Relaxed structures: F-43m LiAlSi(110) on I-42d CuInSe2(110)

2 cells of LiAlSi(110) on 1 of CuInSe2(110), with [1-12] along [1-11]; the film is strained by −1.7% and −2.1% in the plane and +0.7% along its normal. The learned potential PET-MAD placed the film on the substrate, for up to three pairs of terminations. DFT then relaxed up to 6 Å on each side of the interface, with the rest of the substrate held and the rest of the film rigid, and the same atoms of each slab alone.

The interface (22 Al, 11 Cu, 11 In, 22 Li, 22 Se and 22 Si atoms), relaxed in r2SCAN+rVV10:
110
Lattice="7.1032 0 0 -2.3901 6.689 0 0 0 57.6" pbc="T T F"
Se 2.552 0.927 6.786
Se 4.715 4.078 6.953
Cu 2.667 3.074 7.674
In -1.908 6.515 7.657
Cu 3.309 0.126 8.895
Se 1.193 4.343 8.998
In 5.916 3.265 9.1
Se 5.732 0.689 9.23
Se 2.285 0.762 10.999
In 2.359 3.377 11.122
Cu 4.705 6.684 11.105
Se 4.801 4.273 11.256
Se 5.988 0.937 13.047
In 3.552 0 13.17
Cu -1.195 3.345 13.17
Se 1.099 4.08 13.294
Se 4.65 4.08 15.092
In 0 0 15.216
Cu 2.357 3.345 15.216
Se 2.436 0.937 15.339
Se 1.241 4.282 17.138
Cu 3.552 0 17.262
In -1.195 3.345 17.262
Se 5.845 0.735 17.385
Se 2.294 0.735 19.184
Cu 0 0 19.307
In 2.357 3.345 19.307
Se 4.793 4.282 19.431
Se 5.988 0.937 21.229
In 3.552 0 21.353
Cu -1.195 3.345 21.353
Se 1.099 4.08 21.477
Se 4.651 4.083 23.262
In 7.1 0.007 23.403
Cu 2.376 3.318 23.364
Se 2.439 0.93 23.53
Se 1.268 4.319 25.243
In -1.121 3.308 25.357
Cu 3.563 0.034 25.47
Se 5.868 0.729 25.596
Se 2.312 0.761 27.431
In 2.242 3.408 27.474
Se 4.771 4.355 27.488
Cu 7.016 0.159 27.699
Al 3.485 0.133 29.547
Si 5.783 0.978 29.475
Li 1.042 1.7 29.496
Li 3.455 5.219 29.539
Al 5.829 3.413 29.594
Si 1.025 4.334 29.57
Al 6.939 0.17 31.61
Si 2.235 0.963 31.611
Li 4.631 1.781 31.611
Al 2.236 3.471 31.631
Si 4.599 4.327 31.617
Li -0.144 5.159 31.674
Al 3.429 0.137 33.724
Si 5.795 0.97 33.74
Li 1.07 1.784 33.726
Al 5.784 3.476 33.726
Si 1.055 4.309 33.733
Li 3.434 5.147 33.729
Al 6.976 0.137 35.832
Si 2.244 0.968 35.831
Li 4.624 1.795 35.833
Al 2.229 3.481 35.832
Si 4.6 4.312 35.831
Li -0.123 5.14 35.833
Al 3.424 0.137 37.937
Si 5.795 0.968 37.936
Li 1.072 1.795 37.938
Al 5.781 3.481 37.937
Si 1.049 4.312 37.936
Li 3.429 5.14 37.938
Al 6.976 0.137 40.041
Si 2.244 0.968 40.04
Li 4.624 1.795 40.042
Al 2.229 3.481 40.041
Si 4.6 4.312 40.04
Li -0.123 5.14 40.042
Al 3.424 0.137 42.146
Si 5.795 0.968 42.145
Li 1.072 1.795 42.147
Al 5.781 3.481 42.146
Si 1.049 4.312 42.145
Li 3.429 5.14 42.147
Si 2.244 0.968 44.249
Si 4.6 4.312 44.249
Al 6.976 0.137 44.25
Li 4.624 1.795 44.251
Al 2.229 3.481 44.25
Li -0.123 5.14 44.251
Al 3.434 0.13 46.346
Si 5.806 0.963 46.326
Li 1.079 1.793 46.342
Al 5.791 3.475 46.346
Si 1.06 4.307 46.326
Li 3.435 5.138 46.342
Si 2.212 0.993 48.447
Li 4.604 1.811 48.392
Si 4.569 4.337 48.447
Li -0.143 5.156 48.392
Al 6.937 0.167 48.495
Al 2.19 3.511 48.495
Al -1.007 3.26 50.075
Al 1.349 6.605 50.075
Si 5.844 0.937 50.624
Si 1.097 4.281 50.624
Li 1.223 1.69 50.873
Li 3.579 5.035 50.873

The strained slab of F-43m LiAlSi(110) alone (22 Al, 22 Li and 22 Si atoms), relaxed in r2SCAN+rVV10:
66
Lattice="7.1032 0 0 -2.3901 6.689 0 0 0 35.84" pbc="T T F"
Li 1.208 1.695 7.045
Li 3.564 5.04 7.044
Si 5.833 0.938 7.302
Si 1.087 4.283 7.302
Al -1.031 3.272 7.852
Al 1.326 6.617 7.852
Al 6.924 0.17 9.46
Si 2.193 1.001 9.485
Al 2.177 3.514 9.46
Si 4.549 4.345 9.485
Li 4.578 1.823 9.576
Li -0.169 5.167 9.576
Al 3.416 0.139 11.619
Si 5.789 0.969 11.618
Li 1.062 1.798 11.614
Al 5.772 3.483 11.619
Si 1.042 4.314 11.618
Li 3.419 5.142 11.613
Al 6.96 0.143 13.715
Si 2.228 0.975 13.714
Li 4.608 1.802 13.716
Al 2.213 3.488 13.715
Si 4.584 4.319 13.714
Li -0.139 5.146 13.716
Al 3.408 0.143 15.82
Si 5.779 0.975 15.819
Li 1.056 1.802 15.821
Al 5.765 3.488 15.82
Si 1.033 4.319 15.819
Li 3.413 5.146 15.821
Al 6.96 0.143 17.924
Si 2.228 0.975 17.923
Li 4.608 1.802 17.925
Al 2.213 3.488 17.924
Si 4.584 4.319 17.923
Li -0.139 5.146 17.925
Al 3.408 0.143 20.029
Si 5.779 0.975 20.028
Li 1.056 1.802 20.03
Al 5.765 3.488 20.029
Si 1.033 4.319 20.028
Li 3.413 5.146 20.03
Al 6.96 0.143 22.133
Si 2.228 0.975 22.132
Li 4.608 1.802 22.134
Al 2.213 3.488 22.133
Si 4.584 4.319 22.132
Li -0.139 5.146 22.134
Al 3.418 0.137 24.229
Si 5.79 0.969 24.209
Li 1.063 1.8 24.225
Al 5.775 3.481 24.229
Si 1.044 4.314 24.209
Li 3.419 5.144 24.225
Si 2.196 0.999 26.33
Li 4.588 1.818 26.274
Si 4.553 4.344 26.33
Li -0.159 5.162 26.274
Al 6.921 0.173 26.377
Al 2.174 3.518 26.377
Al -1.023 3.267 27.958
Al 1.333 6.612 27.958
Si 5.828 0.943 28.507
Si 1.081 4.288 28.507
Li 1.207 1.697 28.756
Li 3.563 5.041 28.756
